Relaxed structures from a DFT study of the I2 stacking fault on (0001) in AlN (P63mc)

They can include metastable forms and reference structures, such as a clean host or a free molecule. Learned potentials proposed many of the starting structures, and made any amorphous part.

The alloy (72 Al and 72 N atoms), relaxed in r2SCAN:
144
Lattice="9.3203 -5.3811 0 0 10.7622 0 -1.5534 -0.8968 15.0055" pbc="T T T"
Al 4.66 -2.691 0.288
Al 7.767 -2.691 0.288
Al 0 0 0.288
Al 3.106 0 0.288
Al 6.213 0 0.288
Al 1.553 2.69 0.288
Al 4.66 2.69 0.288
Al 7.767 2.69 0.288
Al 0 5.381 0.288
Al 3.106 5.381 0.288
Al 6.213 5.381 0.288
Al 1.553 8.071 0.288
N 4.661 -2.69 2.194
N 7.767 -2.69 2.194
N 0 0 2.194
N 3.107 0 2.194
N 6.214 0 2.194
N 1.554 2.691 2.194
N 4.661 2.691 2.194
N 7.767 2.691 2.194
N 0 5.381 2.194
N 3.107 5.381 2.194
N 6.214 5.381 2.194
N 1.554 8.072 2.194
Al 7.767 -4.484 2.804
Al 3.107 -1.794 2.804
Al 6.214 -1.794 2.804
Al 1.554 0.897 2.804
Al 4.66 0.897 2.804
Al 7.767 0.897 2.804
Al 0 3.588 2.804
Al 3.107 3.588 2.804
Al 6.214 3.588 2.804
Al 1.554 6.278 2.804
Al 4.66 6.278 2.804
Al 0 8.969 2.804
N 7.767 -4.484 4.698
N 3.107 -1.794 4.698
N 6.213 -1.794 4.698
N 1.553 0.897 4.698
N 4.66 0.897 4.698
N 7.767 0.897 4.698
N 0 3.587 4.698
N 3.107 3.587 4.698
N 6.213 3.587 4.698
N 1.553 6.278 4.698
N 4.66 6.278 4.698
N 0 8.968 4.698
Al 4.66 -2.691 5.297
Al 7.767 -2.691 5.297
Al 0 0 5.297
Al 3.107 0 5.297
Al 6.213 0 5.297
Al 1.553 2.69 5.297
Al 4.66 2.69 5.297
Al 7.767 2.69 5.297
Al 0 5.381 5.297
Al 3.107 5.381 5.297
Al 6.213 5.381 5.297
Al 1.553 8.072 5.297
N 4.66 -2.691 7.191
N 7.767 -2.691 7.191
N 0 0 7.191
N 3.107 0 7.191
N 6.214 0 7.191
N 1.553 2.691 7.191
N 4.66 2.691 7.191
N 7.767 2.691 7.191
N 0 5.381 7.191
N 3.107 5.381 7.191
N 6.214 5.381 7.191
N 1.553 8.072 7.191
Al 7.767 -4.484 7.79
Al 3.107 -1.794 7.79
Al 6.214 -1.794 7.79
Al 1.553 0.897 7.79
Al 4.66 0.897 7.79
Al 7.767 0.897 7.79
Al 0 3.587 7.79
Al 3.107 3.587 7.79
Al 6.214 3.587 7.79
Al 1.553 6.278 7.79
Al 4.66 6.278 7.79
Al 0 8.968 7.79
N 7.767 -4.484 9.684
N 3.107 -1.794 9.684
N 6.214 -1.794 9.684
N 1.553 0.897 9.684
N 4.66 0.897 9.684
N 7.767 0.897 9.684
N 0 3.587 9.684
N 3.107 3.587 9.684
N 6.214 3.587 9.684
N 1.553 6.278 9.684
N 4.66 6.278 9.684
N 0 8.968 9.684
Al 4.66 -2.691 10.283
Al 7.767 -2.691 10.283
Al 0 0 10.283
Al 3.107 0 10.283
Al 6.214 0 10.283
Al 1.553 2.691 10.283
Al 4.66 2.691 10.283
Al 7.767 2.691 10.283
Al 0 5.381 10.283
Al 3.107 5.381 10.283
Al 6.214 5.381 10.283
Al 1.553 8.072 10.283
N 4.66 -2.69 12.177
N 7.767 -2.69 12.177
N 0 0 12.177
N 3.107 0 12.177
N 6.214 0 12.177
N 1.554 2.691 12.177
N 4.66 2.691 12.177
N 7.767 2.691 12.177
N 0 5.381 12.177
N 3.107 5.381 12.177
N 6.214 5.381 12.177
N 1.554 8.072 12.177
Al 7.767 -4.484 12.777
Al 3.107 -1.794 12.777
Al 6.214 -1.794 12.777
Al 1.554 0.897 12.777
Al 4.66 0.897 12.777
Al 7.767 0.897 12.777
Al 0 3.587 12.777
Al 3.107 3.587 12.777
Al 6.214 3.587 12.777
Al 1.554 6.278 12.777
Al 4.66 6.278 12.777
Al 0 8.969 12.777
N 7.767 -4.484 14.683
N 3.106 -1.794 14.683
N 6.213 -1.794 14.683
N 1.553 0.897 14.683
N 4.66 0.897 14.683
N 7.767 0.897 14.683
N 0 3.587 14.683
N 3.106 3.587 14.683
N 6.213 3.587 14.683
N 1.553 6.278 14.683
N 4.66 6.278 14.683
N 0 8.968 14.683
